Relaxed point defects in Co3GeSi2 (P6/mmm)

Each is one defect in a periodic cell, named by the atoms that it adds and removes. Nearby atoms may have rearranged, and its site needn't be the most stable one. Unless it was free, the lattice is the bulk crystal's, which may come from another functional.

One Co vacancy (Co35Ge12Si24), relaxed in r2SCAN:
71
Lattice="-9.724 0 0 4.862 -8.4212 0 0 0 11.0724" pbc="T T T"
Co -3.644 -6.392 0
Co -1.218 -6.392 0
Co -6.081 -6.303 0
Co 1.219 -6.303 0
Ge -7.293 -4.204 0
Co -4.862 -4.211 0
Ge -2.431 -4.217 0
Co 0 -4.211 0
Co -3.643 -2.118 0
Co -1.219 -2.118 0
Co -8.506 -2.03 0
Co -6.08 -2.03 0
Ge -9.713 0 0
Ge -4.873 0 0
Co -2.431 0 0
Si -2.431 -7.002 1.84
Si 2.431 -7.024 1.842
Si -4.855 -5.627 1.848
Si -0.007 -5.627 1.848
Si -4.869 -2.794 1.848
Si 0.007 -2.794 1.848
Si -7.293 -1.419 1.84
Si -2.431 -1.397 1.842
Co -7.293 0 3.599
Co -3.645 -6.314 3.718
Co -1.217 -6.314 3.718
Co 1.217 -6.314 3.684
Co 3.645 -6.314 3.684
Ge -7.293 -4.207 3.689
Co -4.862 -4.211 3.684
Ge -2.431 -4.214 3.689
Co 0 -4.211 3.684
Co -6.079 -2.107 3.718
Co -3.645 -2.107 3.684
Co -1.217 -2.107 3.684
Co 1.217 -2.107 3.718
Ge -4.857 0 3.689
Co -2.431 0 3.695
Ge -0.005 0 3.689
Si -2.431 -7.074 5.536
Si 2.431 -7.014 5.536
Si -4.88 -5.607 5.536
Si 0.018 -5.607 5.536
Si -4.844 -2.814 5.536
Si -0.018 -2.814 5.536
Si -2.431 -1.407 5.536
Si -7.293 -1.348 5.536
Co -3.645 -6.314 7.355
Co -1.217 -6.314 7.355
Co 1.217 -6.314 7.389
Co 3.645 -6.314 7.389
Ge -7.293 -4.207 7.383
Co -4.862 -4.211 7.388
Ge -2.431 -4.214 7.383
Co 0 -4.211 7.388
Co -6.079 -2.107 7.355
Co -3.645 -2.107 7.389
Co -1.217 -2.107 7.389
Co 1.217 -2.107 7.355
Ge -4.857 0 7.383
Co -2.431 0 7.378
Ge -0.005 0 7.383
Co -7.293 0 7.473
Si -2.431 -7.002 9.232
Si 2.431 -7.024 9.231
Si -4.855 -5.627 9.224
Si -0.007 -5.627 9.224
Si -4.869 -2.794 9.224
Si 0.007 -2.794 9.224
Si -7.293 -1.419 9.232
Si -2.431 -1.397 9.231

One Ge vacancy (Co36Ge11Si24, net moment 2.8 μB), relaxed in r2SCAN:
71
Lattice="-9.724 0 0 4.862 -8.4212 0 0 0 11.0724" pbc="T T T"
Co -1.21 -6.313 0
Co 1.21 -6.313 0
Co -3.587 -6.214 0
Co 3.587 -6.214 0
Co -4.862 -4.204 0
Ge -2.431 -4.211 0
Co 0 -4.217 0
Ge 2.431 -4.211 0
Co -1.275 -2.208 0
Co 1.275 -2.208 0
Co -6.072 -2.109 0
Co -3.652 -2.109 0
Co -7.175 0 0
Ge -4.862 0 0
Co -2.549 0 0
Si -2.517 -7.067 1.831
Si 2.517 -7.067 1.831
Si -4.862 -5.713 1.831
Si 0 -5.614 1.833
Si -4.862 -2.807 1.833
Si 0 -2.708 1.831
Si -7.379 -1.354 1.831
Si -2.345 -1.354 1.831
Co -3.647 -6.317 3.724
Co -1.218 -6.317 3.653
Co 1.218 -6.317 3.653
Co 3.647 -6.317 3.724
Co -4.862 -4.214 3.653
Ge -2.431 -4.211 3.664
Co 0 -4.208 3.653
Ge 2.431 -4.211 3.664
Co -6.08 -2.104 3.653
Co -3.644 -2.104 3.653
Co -1.215 -2.105 3.724
Co 1.215 -2.105 3.724
Co -7.294 0 3.724
Ge -4.862 0 3.664
Co -2.43 0 3.724
Ge 0 0 3.71
Si -2.393 -6.996 5.536
Si 2.393 -6.996 5.536
Si -4.862 -5.57 5.536
Si 0 -5.614 5.536
Si 0 -2.851 5.536
Si -4.862 -2.807 5.536
Si -7.255 -1.425 5.536
Si -2.469 -1.425 5.536
Co -3.647 -6.317 7.348
Co 3.647 -6.317 7.348
Co -1.215 -2.105 7.348
Co 1.215 -2.105 7.348
Co -7.294 0 7.348
Co -2.43 0 7.348
Co -1.218 -6.317 7.419
Co 1.218 -6.317 7.419
Co -4.862 -4.214 7.419
Ge -2.431 -4.211 7.409
Co 0 -4.208 7.419
Ge 2.431 -4.211 7.409
Co -6.08 -2.104 7.419
Co -3.644 -2.104 7.419
Ge -4.862 0 7.409
Ge 0 0 7.363
Si -2.517 -7.067 9.241
Si 2.517 -7.067 9.241
Si -4.862 -5.713 9.241
Si 0 -5.614 9.239
Si -4.862 -2.807 9.239
Si 0 -2.708 9.241
Si -7.379 -1.354 9.241
Si -2.345 -1.354 9.241

One Si vacancy (Co36Ge12Si23), relaxed in r2SCAN:
71
Lattice="-9.724 0 0 4.862 -8.4212 0 0 0 11.0724" pbc="T T T"
Co -6.069 -6.311 0.015
Co -3.655 -6.311 0.015
Co -4.862 -4.221 0.015
Co 0 -4.214 0.016
Co -8.506 -2.104 0.016
Co -1.218 -2.104 0.016
Ge -4.862 -8.386 0.068
Ge -7.262 -4.228 0.068
Ge -2.462 -4.228 0.068
Si -2.422 -7.023 1.845
Si 2.422 -7.023 1.845
Si 0 -5.637 1.845
Si -4.862 -2.796 1.845
Si 0 -2.807 1.845
Si -7.273 -1.392 1.845
Si -2.451 -1.392 1.845
Ge -4.862 -8.386 3.623
Ge -7.262 -4.228 3.623
Ge -2.462 -4.228 3.623
Co -6.069 -6.311 3.676
Co -3.655 -6.311 3.676
Co -1.211 -6.32 3.698
Co 1.211 -6.32 3.698
Co -4.862 -4.221 3.676
Co 0 -4.214 3.674
Co -8.506 -2.104 3.674
Co -6.076 -2.099 3.698
Co -3.648 -2.099 3.698
Co -1.218 -2.104 3.674
Co -7.287 -0.002 3.698
Ge -4.862 0 3.699
Co -2.437 -0.002 3.698
Si -2.465 -6.998 5.516
Si 2.465 -6.998 5.516
Si -4.862 -5.614 5.532
Si 0 -5.607 5.535
Si -4.862 -2.846 5.516
Si 0 -2.807 5.521
Si -7.3 -1.407 5.535
Si -2.424 -1.407 5.535
Co -2.432 -8.417 7.382
Co 2.432 -8.417 7.382
Co -3.647 -6.316 7.382
Co -1.22 -6.317 7.382
Co 1.22 -6.317 7.382
Co 3.647 -6.316 7.382
Co -4.862 -4.211 7.382
Ge -2.431 -4.211 7.382
Co 0 -4.209 7.382
Ge 2.431 -4.211 7.382
Co -6.074 -2.108 7.382
Co -3.65 -2.108 7.382
Co -1.214 -2.106 7.382
Co 1.214 -2.106 7.382
Ge -4.862 0 7.382
Ge 0 0 7.382
Si -2.465 -6.998 9.248
Si 2.465 -6.998 9.248
Si -4.862 -5.614 9.231
Si 0 -5.607 9.229
Si -4.862 -2.846 9.248
Si 0 -2.807 9.242
Si -7.3 -1.407 9.229
Si -2.424 -1.407 9.229
Co -1.211 -6.32 11.065
Co 1.211 -6.32 11.065
Co -6.076 -2.099 11.065
Co -3.648 -2.099 11.065
Co -7.287 -0.002 11.065
Ge -4.862 0 11.064
Co -2.437 -0.002 11.065
